Relaxed surfaces of Ca2CrTc2O12 (Pbcn)

Miller indices refer to the conventional cell with roughly a = 13.9 Å, b = 9.9 Å, c = 10.1 Å. A slab's termination, or an adsorbate's site, needn't be the most stable one. Unless it was free, the lattice is the bulk crystal's, which may come from another functional.

A (100) slab (8 Ca, 4 Cr, 48 O and 8 Tc atoms), relaxed in r2SCAN:
68
Lattice="9.9042 0 0 0 10.0513 0 0 0 28.3487" pbc="T T F"
O 8.213 4.605 7.485
O 1.691 9.631 7.485
O 8.715 2.036 8.414
O 1.189 7.062 8.414
O 0.813 4.008 8.53
O 9.091 9.034 8.53
Tc 9.022 3.714 8.654
Tc 0.882 8.74 8.654
Ca 7.338 0.327 9.277
Ca 2.566 5.352 9.277
O 5.768 1.899 9.419
O 4.136 6.924 9.419
O 3.881 3.71 9.946
O 6.023 8.736 9.946
O 8.484 4.184 10.223
O 1.42 9.21 10.223
Cr 4.793 2.511 10.586
Cr 5.112 7.537 10.586
O 3.822 1.338 11.176
O 6.082 6.364 11.176
O 8.345 0.791 11.32
O 1.559 5.817 11.32
O 5.725 3.096 11.801
O 4.179 8.122 11.801
Ca 7.235 4.723 12.134
Ca 2.669 9.749 12.134
O 0.813 1.115 12.74
O 9.091 6.141 12.74
Tc 9.022 1.317 12.805
Tc 0.883 6.343 12.805
O 8.653 2.967 13.056
O 1.251 7.992 13.056
O 8.386 0.371 14.079
O 1.518 5.397 14.079
O 3.434 0.371 14.27
O 6.471 5.397 14.27
O 3.701 2.967 15.293
O 6.204 7.992 15.293
Tc 4.07 1.317 15.543
Tc 5.835 6.343 15.543
O 5.766 1.115 15.609
O 4.139 6.141 15.609
Ca 2.283 4.723 16.214
Ca 7.621 9.749 16.214
O 0.773 3.096 16.547
O 9.131 8.122 16.547
O 3.393 0.791 17.028
O 6.511 5.817 17.028
O 8.774 1.338 17.173
O 1.13 6.364 17.173
Cr 9.745 2.511 17.763
Cr 0.16 7.537 17.763
O 3.532 4.184 18.126
O 6.372 9.21 18.126
O 8.833 3.71 18.403
O 1.071 8.736 18.403
O 0.816 1.899 18.929
O 9.088 6.924 18.929
Ca 2.386 0.327 19.072
Ca 7.518 5.352 19.072
Tc 4.07 3.714 19.694
Tc 5.834 8.74 19.694
O 5.765 4.008 19.819
O 4.139 9.034 19.819
O 3.763 2.036 19.935
O 6.141 7.062 19.935
O 3.261 4.605 20.864
O 6.643 9.631 20.864

A (021) slab (24 Ca, 12 Cr, 144 O and 24 Tc atoms), relaxed in r2SCAN with the first 80 atoms held:
204
Lattice="13.7858 0 0 0 22.4101 0 0 0 28.854" pbc="T T F"
O 4.905 0.737 11.952
O 1.23 4.197 12.028
O 1.987 11.942 11.952
O 5.663 15.402 12.028
Ca 12.262 7.265 12.16
Ca 8.416 18.47 12.16
Ca 5.369 8.055 12.252
Ca 1.524 19.26 12.252
O 8.123 11.123 12.384
O 12.556 22.328 12.384
O 8.88 3.378 12.46
O 11.798 14.583 12.46
O 5.663 10.199 12.839
O 1.23 21.404 12.839
O 3.218 7.76 13.152
O 11.798 9.358 13.226
O 3.675 18.965 13.152
O 8.88 20.563 13.226
O 0.48 7.29 13.456
Cr 6.893 11.083 13.468
O 6.413 18.495 13.456
Cr 0 22.288 13.468
Tc 4.884 1.268 13.577
Tc 2.009 12.473 13.577
O 0.529 1.395 13.769
O 3.675 2.462 13.771
O 6.364 12.6 13.769
O 3.218 13.667 13.771
O 6.413 1.935 13.959
O 6.364 7.112 14
O 0.48 13.14 13.959
O 0.529 18.317 14
Ca 1.524 3.356 14.086
Ca 5.369 14.561 14.086
O 9.222 0.74 14.202
Tc 2.009 7.186 14.217
O 11.457 11.945 14.202
Tc 4.884 18.391 14.217
O 11.457 6.369 14.255
O 9.222 17.574 14.255
Tc 11.777 10.323 14.636
O 2.329 11.14 14.599
Tc 8.902 21.528 14.636
O 4.564 22.345 14.599
O 2.329 5.563 14.652
O 4.564 16.768 14.652
Ca 8.416 2.948 14.768
Ca 12.262 14.153 14.768
O 13.306 4.369 14.895
O 7.422 10.397 14.854
O 7.373 15.574 14.895
O 13.257 21.602 14.854
O 10.568 3.841 15.083
O 7.422 4.908 15.085
O 10.111 15.046 15.083
O 13.257 16.113 15.085
Tc 11.777 5.036 15.277
Tc 8.902 16.241 15.277
Cr 6.893 6.425 15.386
O 13.306 10.219 15.398
Cr 0 17.63 15.386
O 7.373 21.424 15.398
O 1.987 8.151 15.628
O 4.905 19.356 15.628
O 10.568 9.749 15.702
O 10.111 20.954 15.702
O 8.123 7.31 16.015
O 12.556 18.515 16.015
O 1.987 2.926 16.394
O 4.905 14.131 16.394
O 5.663 6.385 16.47
O 1.23 17.59 16.47
Ca 8.416 9.454 16.602
Ca 12.262 20.659 16.602
Ca 1.524 10.243 16.694
Ca 5.369 21.448 16.694
O 8.123 2.107 16.826
O 12.556 13.312 16.826
O 11.798 5.566 16.902
O 8.88 16.771 16.902
O 4.703 9.645 7.683
O 2.19 20.85 7.683
O 0.912 8.579 8.344
O 5.981 19.784 8.344
O 3.682 5.821 8.805
O 8.94 7.354 8.785
O 3.211 17.026 8.805
O 11.739 18.559 8.785
O 12.077 8.793 8.921
O 8.602 19.998 8.921
O 6.428 5.453 8.998
O 0.465 16.658 8.998
O 3.657 0.157 9.262
Tc 4.49 10.179 9.256
O 3.236 11.362 9.262
Tc 2.403 21.384 9.256
Cr 13.551 9.096 9.409
Cr 7.128 20.301 9.409
Tc 4.959 5.134 9.738
O 0.702 5.269 9.677
Ca 1.951 7.135 9.678
O 9.013 9.942 9.736
O 13.747 10.702 9.722
Tc 1.934 16.339 9.738
O 6.191 16.474 9.677
Ca 4.942 18.34 9.678
O 11.666 21.147 9.736
O 6.932 21.907 9.722
Ca 5.655 1.261 9.826
O 5.959 10.876 9.8
Ca 1.238 12.466 9.826
O 0.934 22.081 9.8
O 4.754 3.421 9.877
O 2.139 14.626 9.877
O 9.544 4.438 9.996
O 11.135 15.643 9.996
O 7.636 2.429 10.141
O 13.043 13.634 10.141
Tc 8.875 8.276 10.178
O 4.02 8.803 10.242
Tc 11.804 19.481 10.178
O 2.873 20.009 10.242
O 13.418 2.864 10.319
O 7.261 14.069 10.319
Ca 12.489 0.804 10.366
Ca 8.19 12.009 10.366
O 10.383 1.86 10.586
O 10.296 13.065 10.586
Tc 9.124 3.025 10.794
O 0.125 8.154 10.773
Tc 11.555 14.23 10.794
O 6.768 19.359 10.773
Cr 0.075 4.344 10.872
O 7.336 8.031 10.93
Cr 6.818 15.549 10.872
O 13.343 19.236 10.93
O 10.146 7.799 11.247
O 10.533 19.004 11.247
O 4.906 5.891 11.285
O 1.987 17.096 11.285
O 12.575 5.111 11.543
O 8.104 16.316 11.543
O 5.682 1.193 17.311
O 1.211 12.398 17.311
O 11.798 0.413 17.569
O 3.64 9.709 17.607
O 8.88 11.618 17.569
O 3.253 20.914 17.607
O 6.45 9.477 17.924
O 0.443 20.682 17.924
Cr 6.968 1.96 17.982
Cr 13.71 13.165 17.982
Tc 2.231 3.279 18.06
O 13.661 9.355 18.081
Tc 4.662 14.484 18.06
O 7.017 20.56 18.081
O 3.49 4.444 18.268
O 3.403 15.649 18.268
O 6.525 3.44 18.535
Ca 5.596 5.499 18.488
O 0.368 14.645 18.535
Ca 1.297 16.704 18.488
O 9.766 8.705 18.612
O 10.913 19.91 18.612
O 0.743 3.875 18.713
Tc 4.911 9.232 18.676
O 6.15 15.08 18.713
Tc 1.982 20.437 18.676
O 2.651 1.866 18.858
O 4.242 13.071 18.858
O 11.646 2.883 18.977
Ca 12.547 5.043 19.028
O 9.032 14.088 18.977
Ca 8.131 16.248 19.028
Tc 11.852 1.17 19.116
O 7.826 6.632 19.054
O 0.039 6.806 19.132
O 4.773 7.566 19.118
Tc 8.827 12.375 19.116
O 12.852 17.837 19.054
O 6.854 18.011 19.132
O 2.12 18.771 19.118
O 7.595 1.034 19.177
Ca 11.834 10.373 19.176
O 13.084 12.239 19.177
Ca 8.844 21.578 19.176
Cr 0.235 8.413 19.445
Cr 6.658 19.618 19.445
O 10.55 6.147 19.592
Tc 9.296 7.33 19.598
O 10.129 17.352 19.592
Tc 11.383 18.535 19.598
O 13.321 0.85 19.856
O 1.709 8.716 19.933
O 7.358 12.055 19.856
O 5.184 19.921 19.933
O 10.575 0.482 20.049
O 10.104 11.687 20.049
O 4.846 10.155 20.069
O 2.047 21.36 20.069
O 12.874 8.93 20.51
O 7.805 20.135 20.51
O 9.083 7.864 21.171
O 11.596 19.069 21.171

A (023) slab (32 Ca, 16 Cr, 192 O and 32 Tc atoms), relaxed in r2SCAN with the first 120 atoms held:
272
Lattice="13.7858 0 0 0 35.8741 0 0 0 28.0098" pbc="T T F"
O 4.905 0.013 11.663
O 1.987 17.95 11.663
Cr 6.893 6.655 11.829
Cr 0 24.592 11.829
O 8.123 7.734 11.937
O 12.556 25.672 11.937
O 3.675 10.809 12.002
Tc 8.902 13.771 12.022
O 3.218 28.747 12.002
Tc 11.777 31.708 12.022
Ca 1.524 3.345 12.22
O 13.257 13.943 12.175
Ca 5.369 21.282 12.22
O 7.422 31.88 12.175
O 7.422 5.188 12.319
O 13.257 23.125 12.319
O 3.675 2.412 12.389
O 13.306 4.625 12.421
Tc 11.777 5.394 12.422
O 8.123 17.452 12.444
O 3.218 20.349 12.389
O 7.373 22.562 12.421
Tc 8.902 23.331 12.422
O 12.556 35.389 12.444
O 6.413 10.551 12.499
O 0.48 28.488 12.499
O 7.373 14.058 12.735
O 13.306 31.995 12.735
Tc 4.884 1.279 12.812
O 6.413 2.047 12.814
O 10.568 4.26 12.846
O 5.663 7.157 12.791
Tc 2.009 19.216 12.812
O 0.48 19.984 12.814
O 10.111 22.197 12.846
O 1.23 25.094 12.791
O 0.529 1.484 12.916
O 6.364 19.421 12.916
Ca 8.416 3.328 13.015
Ca 12.262 21.265 13.015
O 0.529 10.666 13.06
O 6.364 28.603 13.06
Tc 4.884 10.838 13.212
O 10.111 13.8 13.232
Tc 2.009 28.775 13.212
O 10.568 31.737 13.232
O 5.663 16.875 13.298
O 1.23 34.812 13.298
Cr 0 0.018 13.406
Cr 6.893 17.955 13.406
O 9.222 1.13 13.616
O 11.798 6.659 13.571
O 9.222 10.147 13.65
O 11.457 19.067 13.616
O 8.88 24.596 13.571
O 11.457 28.084 13.65
Ca 5.369 14.721 13.849
Ca 1.524 32.658 13.849
O 4.905 12.376 13.96
O 1.987 30.313 13.96
O 11.798 16.335 14.05
O 8.88 34.272 14.05
Ca 12.262 13.99 14.161
Ca 8.416 31.927 14.161
O 4.564 0.627 14.36
O 1.987 4.114 14.438
O 4.564 9.644 14.393
O 2.329 18.564 14.36
O 4.905 22.051 14.438
O 2.329 27.581 14.393
Cr 0 10.756 14.604
Cr 6.893 28.693 14.604
O 12.556 11.836 14.712
O 8.123 29.773 14.712
O 3.218 14.911 14.777
Tc 11.777 17.873 14.797
O 3.675 32.848 14.777
Tc 8.902 35.81 14.797
O 13.257 0.108 14.95
O 7.422 18.045 14.95
Ca 5.369 7.446 14.995
Ca 1.524 25.383 14.995
O 13.257 9.29 15.094
O 7.422 27.227 15.094
O 8.123 3.617 15.219
O 3.218 6.514 15.164
O 7.373 8.727 15.196
Tc 8.902 9.495 15.197
O 12.556 21.554 15.219
O 3.675 24.451 15.164
O 13.306 26.664 15.196
Tc 11.777 27.432 15.197
O 0.48 14.653 15.274
O 6.413 32.59 15.274
O 7.373 0.222 15.51
O 13.306 18.159 15.51
Tc 2.009 5.38 15.587
O 0.48 6.149 15.589
O 10.111 8.361 15.621
O 1.23 11.259 15.566
Tc 4.884 23.317 15.587
O 6.413 24.086 15.589
O 10.568 26.298 15.621
O 5.663 29.196 15.566
O 6.364 5.586 15.691
O 0.529 23.523 15.691
Ca 12.262 7.429 15.79
O 6.364 14.767 15.835
Ca 8.416 25.366 15.79
O 0.529 32.704 15.835
Tc 2.009 14.94 15.987
O 10.568 17.901 16.007
Tc 4.884 32.877 15.987
O 10.111 35.838 16.007
O 5.663 3.039 16.073
O 1.23 20.976 16.073
Cr 6.893 4.119 16.181
Cr 0 22.056 16.181
O 8.88 10.761 16.346
O 11.798 28.698 16.346
O 12.879 3.451 7.91
O 11.82 10.193 7.901
O 7.8 21.388 7.91
O 8.859 28.13 7.901
O 9.133 1.816 8.156
O 1.271 1.914 8.173
O 11.546 19.753 8.156
O 5.622 19.851 8.173
O 12.009 7.532 8.568
O 8.67 25.469 8.568
Cr 13.776 2.482 8.905
O 5.043 13.935 8.916
Cr 6.903 20.419 8.905
O 1.849 31.872 8.916
Ca 12.927 5.369 9.019
Ca 7.752 23.306 9.019
Tc 11.905 9.137 9.197
Tc 8.773 27.074 9.197
O 1.013 6.526 9.423
O 3.764 6.484 9.361
O 3.129 24.421 9.361
O 5.88 24.463 9.423
O 12.87 1.241 9.513
O 3.497 16.167 9.531
O 7.809 19.178 9.513
O 3.396 34.104 9.531
O 7.252 0.34 9.579
Tc 8.818 1.093 9.635
O 13.427 18.277 9.579
Tc 11.86 19.03 9.635
O 0.147 14.941 9.759
Ca 1.285 16.717 9.81
O 6.746 32.878 9.759
Ca 5.608 34.654 9.81
O 12.152 12.947 10.003
Tc 4.872 15.214 9.991
O 6.315 16.156 9.96
O 10.654 17.841 9.954
O 8.527 30.884 10.003
Tc 2.02 33.151 9.991
O 0.578 34.093 9.96
O 10.025 35.778 9.954
O 0.44 3.564 10.124
O 13.331 9.457 10.111
O 6.453 21.501 10.124
O 7.348 27.394 10.111
O 10.488 9.327 10.181
O 10.191 27.264 10.181
O 6.4 6.593 10.321
Ca 8.423 17.205 10.276
O 0.492 24.53 10.321
Ca 12.256 35.143 10.276
Tc 2.451 6.684 10.375
Tc 4.441 24.621 10.375
O 0.934 12.447 10.45
O 5.959 30.384 10.45
Cr 13.497 13.553 10.59
Cr 7.182 31.49 10.59
O 11.518 5.962 10.824
O 9.185 14.968 10.833
O 9.161 23.899 10.824
O 11.494 32.905 10.833
O 8.841 2.29 10.86
O 11.838 20.227 10.86
O 2.453 8.275 11.043
O 4.44 26.212 11.043
Ca 1.468 10.423 11.106
Ca 5.424 28.36 11.106
O 8.857 12.213 11.301
O 11.822 30.15 11.301
Ca 8.57 9.793 11.453
Ca 12.108 27.73 11.453
O 2.449 5.478 11.606
O 4.619 14.573 11.562
O 4.444 23.415 11.606
O 2.273 32.511 11.562
O 11.337 5.296 16.403
O 11.512 14.137 16.448
O 9.342 23.233 16.403
O 9.166 32.074 16.448
Ca 5.216 0.981 16.557
Ca 1.677 18.918 16.557
O 1.964 16.498 16.709
O 4.929 34.435 16.709
Ca 12.317 0.351 16.904
Ca 8.361 18.288 16.904
O 11.333 2.499 16.967
O 9.346 20.436 16.967
O 4.945 8.483 17.15
O 1.948 26.42 17.15
O 2.268 4.811 17.186
O 2.292 13.743 17.177
O 4.625 22.748 17.186
O 4.601 31.68 17.177
Cr 6.604 15.158 17.419
Cr 0.289 33.095 17.419
Tc 11.334 4.09 17.635
O 7.827 16.264 17.56
Tc 9.344 22.027 17.635
O 12.852 34.201 17.56
O 7.385 4.181 17.689
Ca 1.53 11.505 17.733
O 13.293 22.118 17.689
Ca 5.363 29.442 17.733
O 3.298 1.447 17.829
O 3.595 19.384 17.829
O 0.455 1.317 17.899
O 13.346 7.21 17.886
O 6.438 19.254 17.899
O 7.333 25.147 17.886
Tc 11.765 13.497 18.018
O 5.259 15.764 18.006
Tc 8.913 31.434 18.018
O 1.634 33.701 18.006
O 3.761 10.87 18.056
O 13.208 12.555 18.05
O 3.132 28.807 18.056
O 7.471 30.492 18.05
Ca 8.178 11.994 18.2
Ca 12.501 29.931 18.2
O 7.04 13.77 18.251
O 13.639 31.707 18.251
Tc 4.967 9.68 18.375
O 6.534 10.433 18.431
Tc 1.926 27.617 18.375
O 0.359 28.37 18.431
O 0.916 9.532 18.497
O 10.39 12.543 18.479
O 5.977 27.469 18.497
O 10.289 30.48 18.479
O 12.772 4.248 18.587
O 10.022 4.29 18.649
O 7.906 22.185 18.587
O 10.657 22.227 18.649
Tc 1.88 1.637 18.813
Tc 5.013 19.574 18.813
Ca 0.859 5.405 18.991
Ca 6.034 23.342 18.991
Cr 0.01 8.292 19.105
O 11.936 14.775 19.094
Cr 6.883 26.229 19.105
O 8.742 32.712 19.094
O 1.777 3.242 19.442
O 5.116 21.179 19.442
O 12.515 8.86 19.837
O 8.164 26.797 19.837
O 4.653 8.957 19.854
O 2.24 26.895 19.854
O 1.966 0.58 20.109
O 0.907 7.322 20.1
O 4.927 18.517 20.109
O 5.986 25.26 20.1

A (121) slab (24 Ca, 12 Cr, 144 O and 24 Tc atoms), relaxed in r2SCAN with the first 82 atoms held:
204
Lattice="17.061 0 0 -5.2177 19.0249 0 0 0 28.8419" pbc="T T F"
O 1.943 2.766 11.807
O 7.807 3.585 11.773
O 4.904 7.491 11.756
Ca -1.428 9.447 11.796
O 1.987 15.941 11.939
O 6.896 15.929 11.946
O 11.929 3.098 12.099
O -0.79 5.435 12.515
O -0.974 11.629 12.668
O 3.935 11.618 12.675
O 3.332 4.949 12.841
O 9.196 5.768 12.807
Ca 7.349 18.112 12.818
O 3.518 0.378 12.9
O 6.236 1.042 12.857
O 12.675 14.977 12.876
Tc 7.967 4.622 13.122
Ca 9.565 8.139 13.099
O 9.715 10.355 13.096
Cr 10.011 11.957 13.219
O 13.31 1.15 13.287
O 6.479 5.426 13.378
Cr 12.62 2.621 13.509
O 13.963 9.43 13.543
O -0.137 14.156 13.493
O 0.371 0.637 13.57
O -0.133 8.67 13.644
Tc 5.006 0.237 13.732
O 8.713 12.718 13.874
O 0.185 17.608 13.918
O 13.77 3.692 13.957
Ca 4.535 6.665 13.997
Tc -0.849 12.688 14.004
O 11.694 7.866 14.058
O 2.828 13.718 14.123
O 2.407 7.643 14.195
O 11.309 12.191 14.195
Tc 3.81 12.321 14.228
O 5.592 18.095 14.176
Ca 1.533 15.717 14.278
O 8.698 16.925 14.335
O 8.363 3.699 14.507
Ca 15.528 4.907 14.564
Tc 13.251 8.303 14.614
O 5.752 8.433 14.647
O -2.407 12.981 14.647
O 11.469 2.529 14.665
O 14.233 6.906 14.719
Tc 0.849 7.936 14.838
O 5.367 12.758 14.784
Ca 12.526 13.959 14.845
O -0.185 3.016 14.924
O 3.291 16.932 14.885
O 8.348 7.906 14.968
Tc 0.211 1.362 15.11
O 0.133 11.954 15.198
O 4.846 0.962 15.272
O 0.137 6.468 15.349
O 3.098 11.194 15.299
Cr 4.441 18.003 15.333
O 10.582 15.198 15.464
O 8.968 0.449 15.555
Cr 7.05 8.667 15.623
O 7.346 10.269 15.746
Ca 7.496 12.485 15.743
Tc 9.094 16.002 15.72
O 1.7 1.221 15.942
O 16.043 0.557 15.984
Ca 9.712 2.513 16.024
O 4.386 5.647 15.966
O 7.865 14.856 16.035
O -3.332 15.675 16.001
O 0.974 8.995 16.174
O 13.126 9.006 16.167
O 0.79 15.189 16.327
O 5.132 17.526 16.743
O 10.165 4.695 16.896
O 15.075 4.683 16.903
Ca 1.428 11.177 17.046
O -1.943 17.858 17.035
O 12.157 13.133 17.086
O 9.254 17.04 17.069
O -2.989 10.896 7.632
O 1.472 8.72 8.433
O 5.177 18.687 8.37
O 9.911 18.591 8.503
O 9.858 7.579 8.602
O 5.309 0.888 8.749
O -0.915 17.305 8.69
O 12.478 8.314 8.998
Tc -3.201 11.769 9.043
O -2.147 13.143 9.016
O 12.229 12.357 9.126
O 6.449 15.834 9.231
O 11.011 2.181 9.298
O 2.748 16.422 9.333
Ca 1.77 6.691 9.376
O 6.235 7.634 9.358
O 11.679 5.661 9.515
Ca -1.598 15.334 9.516
Cr -0.762 18.737 9.503
Tc 11.219 7.343 9.571
Tc 10.331 0.656 9.718
O 2.763 10.731 9.727
O 13.932 1.714 9.792
Cr 1.627 9.548 9.842
O 0.579 14.745 9.83
O 2.961 0.28 9.88
O -0.143 5.874 9.949
Tc 14.944 0.335 9.988
Ca 12.636 3.684 10.096
O 2.889 4.792 10.093
O 8.674 0.881 10.183
Ca 10.97 13.937 10.195
O 8.796 14.732 10.194
O -4.144 15.177 10.179
O 0.184 10.128 10.333
O -2.85 10.794 10.41
O 3.215 13.906 10.422
Tc 2.137 15.26 10.376
O 16.497 0.839 10.545
Ca 4.467 11.941 10.476
Tc 7.109 14.992 10.52
Ca 6.558 1.525 10.629
O 14.536 4.824 10.578
O 5.71 10.01 10.697
O 6.281 13.478 10.659
O 2.086 8.345 10.867
Tc 6.122 8.338 10.881
O 0.093 18.519 10.879
Cr -1.375 5.869 11.049
O 6.003 18.955 10.995
O 9.026 18.24 11.092
O -2.003 7.375 11.182
O 10.844 7.806 11.198
O 4.683 3.034 11.293
Ca 1.495 0.478 11.535
Tc 3.214 3.877 11.513
O 7.621 8.194 11.704
O 10.337 12.591 11.738
Cr -3.757 15.867 11.654
O -2.131 15.911 11.674
O -4.377 17.357 11.715
O 4.377 3.267 17.127
O 6.724 8.033 17.104
O 9.44 12.43 17.138
O 2.131 4.713 17.168
Cr 3.757 4.758 17.188
Ca 3.723 1.121 17.307
Tc -3.214 16.747 17.329
O -4.683 17.59 17.549
O 6.217 12.818 17.644
O 2.003 13.249 17.66
O 11.058 1.669 17.847
O 8.035 2.385 17.75
Cr 1.375 14.755 17.793
O -0.093 2.105 17.963
O -2.086 12.279 17.974
Tc 10.939 12.286 17.961
O 11.351 10.614 18.145
Ca 15.721 0.074 18.213
O 10.78 7.146 18.183
O 5.781 0.76 18.297
Tc 9.952 5.632 18.322
O 2.525 15.8 18.264
O 13.846 6.718 18.42
Ca 12.594 8.683 18.366
O 2.85 9.83 18.432
Tc 14.924 5.364 18.466
O -0.184 10.496 18.509
O 8.265 5.892 18.648
Ca 6.091 6.687 18.647
O 13.605 0.718 18.659
O 4.144 5.447 18.663
O -2.889 15.832 18.749
Ca 4.425 16.941 18.745
Tc 7.335 1.264 18.854
O 0.143 14.75 18.893
O 2.257 1.32 18.962
O -0.579 5.879 19.012
Cr -1.627 11.076 19
O 3.129 18.91 19.05
Tc 11.948 0.943 19.124
O 14.298 9.893 19.115
Cr 0.762 1.887 19.339
Ca 1.598 5.29 19.326
Tc 5.842 13.281 19.271
O 5.382 14.963 19.327
O 14.313 4.202 19.509
O 10.826 12.99 19.484
Ca -1.77 13.933 19.466
O 6.05 18.443 19.544
O 10.612 4.791 19.611
O 4.832 8.267 19.716
O 2.147 7.481 19.826
Tc 3.201 8.855 19.799
O 4.583 12.31 19.844
O -0.092 0.712 20.093
O 0.915 3.319 20.152
O 7.203 13.045 20.24
O 7.151 2.033 20.339
O -1.472 11.904 20.409
O 11.884 1.937 20.472
O 2.989 9.728 21.21

A (211) slab (24 Ca, 12 Cr, 144 O and 24 Tc atoms), relaxed in r2SCAN with the first 106 atoms held:
204
Lattice="14.1111 0 0 -0.2081 19.7263 0 0 0 31.6745" pbc="T T F"
Tc 12.556 8.441 11.729
O 13.13 16.277 12.02
Tc 9.081 3.909 12.138
O 2.318 7.586 12.117
Cr 5.385 10.982 12.055
O 1.229 17.984 12.073
Cr 5.251 0.946 12.224
O 5.554 2.551 12.376
O 10.096 11.275 12.44
O 0.539 1.324 12.526
O 11.864 13.421 12.451
O 4.457 5.834 12.586
O 4.821 15.367 12.909
O 12.954 3.501 12.983
Tc 0.214 16.985 13.019
O 9.03 8.172 13.081
O 8.645 19.048 13.072
Tc 3.262 6.816 13.317
O 12.415 8.969 13.35
O 1.696 10.299 13.394
Tc 10.849 12.452 13.427
O 5.466 0.22 13.672
Tc 13.897 2.284 13.726
O 5.081 11.097 13.663
O 9.29 3.901 13.835
O 1.157 15.767 13.761
O 9.654 13.435 14.158
O 13.572 17.944 14.218
O 2.247 5.847 14.294
O 4.015 7.993 14.304
O 8.557 16.717 14.369
Cr 8.86 18.322 14.52
O 11.793 11.682 14.627
Tc 5.031 15.36 14.607
O 12.882 1.285 14.671
O 0.981 2.991 14.725
Cr 8.726 8.286 14.689
O 7.192 8.794 14.933
Tc 1.555 10.827 15.015
O 1.345 12.525 15.047
O 6.434 14.476 15.023
O 10.395 18.554 15.033
O 5.172 16.968 15.172
O 9.764 9.374 15.346
O 3.67 14.634 15.345
O 8.942 6.822 15.381
Ca 5.231 9.715 15.423
Ca 11.984 9.495 15.638
O 7.823 18.954 15.623
O 0.194 10.072 15.723
Ca 8.707 14.926 15.709
O 4.202 3.832 15.785
Ca 5.603 19.243 15.751
O 2.958 10.391 15.889
Ca 1.349 14.706 15.924
O 6.965 4.151 15.951
Ca 9.286 4.727 16.036
Ca 12.356 19.023 15.965
O 13.24 14.995 16.051
Ca 1.928 4.508 16.251
O 11.507 4.848 16.328
O 12.329 7.401 16.293
O 3.281 19.315 16.329
O 1.78 16.981 16.502
O 5.815 1.698 16.628
O 10.668 15.395 16.642
Tc 5.605 3.395 16.659
O -0.033 5.429 16.742
O 0.518 19.473 16.652
O 6.178 11.231 16.95
O 9.478 2.54 17.047
Cr 12.544 5.936 16.985
O 8.388 12.937 17.003
Tc 1.921 18.589 17.068
Cr 12.202 15.627 17.154
O 12.506 17.232 17.306
O 3.144 6.229 17.371
O 4.913 8.375 17.381
O 11.616 0.788 17.517
O 7.491 16.005 17.456
O 11.98 10.321 17.839
Tc 7.373 11.939 17.949
O 5.794 18.182 17.914
O 2.078 3.126 18.011
O 1.694 14.002 18.002
Tc 10.422 1.77 18.247
O 5.464 3.923 18.281
O 8.855 5.253 18.324
Tc 3.898 7.406 18.357
O 12.241 6.051 18.594
O 12.417 14.901 18.602
O 8.317 10.721 18.691
Tc 6.738 16.964 18.656
O 2.131 18.582 18.766
O 2.703 8.389 19.088
O 6.62 12.898 19.149
O 9.407 0.801 19.224
O 11.175 2.947 19.234
O 1.605 11.671 19.299
Tc 12.19 10.314 19.537
Cr 1.909 13.276 19.451
Cr 1.775 3.24 19.619
O 4.841 6.636 19.557
O 5.723 15.965 19.602
O 7.933 17.672 19.655
Tc 8.714 5.781 19.945
O 3.66 17.095 7.139
O 7.135 7.14 7.244
O 12.149 0.877 7.864
O 8.34 15.7 8.151
O 5.362 18.839 8.397
Tc 4.057 17.789 8.619
Tc 6.588 7.412 8.812
O 5.231 8.414 8.758
O 2.783 13.781 9.203
O 2.675 18.654 9.227
O 0.592 4.698 9.342
Tc 12.186 0.866 9.541
O 6.156 5.897 9.542
O 7.859 8.186 9.731
O 4.513 16.535 9.742
O 1.703 2.306 9.782
Tc 8.486 15.789 9.819
O 0.175 14.097 10.012
O 10.712 0.176 10.125
O 12.328 2.486 10.12
O 3.249 4.493 10.129
O 13.324 19.661 10.074
Cr 1.72 3.884 10.215
Cr 1.669 13.407 10.32
O 10.041 15.104 10.269
O 8.425 17.443 10.295
O 1.512 11.768 10.43
O 7.187 14.929 10.522
Ca 12.304 14.728 10.625
Ca 1.765 0.261 10.699
Ca 4.467 14.5 10.734
Ca 13.035 4.536 10.936
O 11.17 8.935 10.855
Ca 5.309 4.381 11.029
O 13.946 9.143 11.023
Ca 8.311 19.68 11.006
O 6.324 0.333 11.143
Ca 2.145 9.797 11.157
Ca 8.814 9.457 11.322
O 10.449 4.635 11.403
O 4.34 9.884 11.42
O 5.15 12.432 11.352
O 8.94 2.298 11.562
O 3.727 0.709 11.7
O 1.126 4.021 11.738
O 7.656 4.759 11.725
O 12.707 6.738 11.66
O 2.323 13.996 11.687
O 6.932 10.498 11.807
O 0.228 3.725 19.867
O 13.614 9.463 19.95
O 6.033 10.202 19.936
O 4.837 0.226 19.987
O 8.563 7.485 20.014
O 3.433 13.513 19.974
O 12.33 11.925 20.112
O 2.01 1.79 20.322
O 2.82 4.339 20.254
O 10.822 9.588 20.271
Ca 12.456 4.765 20.352
Ca 5.015 4.426 20.518
O 0.835 13.89 20.532
Ca 1.85 9.842 20.645
O 7.324 5.079 20.651
Ca 8.236 9.687 20.738
Ca 12.752 14.269 20.668
O 10.101 5.288 20.82
Ca 2.484 19.449 20.941
Ca 5.394 13.961 20.976
Ca 8.759 19.221 21.05
O 5.648 2.454 21.244
O 13.876 19.02 21.153
Cr 5.491 0.815 21.355
O 12.638 16.506 21.38
O 11.022 18.845 21.406
O 3.911 9.73 21.545
Cr 5.439 10.338 21.459
O 10.558 14.046 21.549
O 8.942 11.737 21.555
O 7.739 14.288 21.6
O 6.984 0.126 21.662
O 13.412 6.036 21.943
O 5.457 11.917 21.893
O 2.438 17.414 21.932
Tc 12.576 18.16 21.855
O 1.003 8.326 22.132
Tc 9.085 13.356 22.134
O 6.568 9.524 22.332
O 4.276 15.294 22.448
O 4.376 0.441 22.471
O 1.928 5.809 22.917
Tc 0.571 6.81 22.863
Tc 2.895 16.16 23.055
O 1.589 15.11 23.278
O 12.723 18.248 23.524
O 9.122 13.346 23.81
O 0.024 7.083 24.43
O 3.291 16.854 24.535
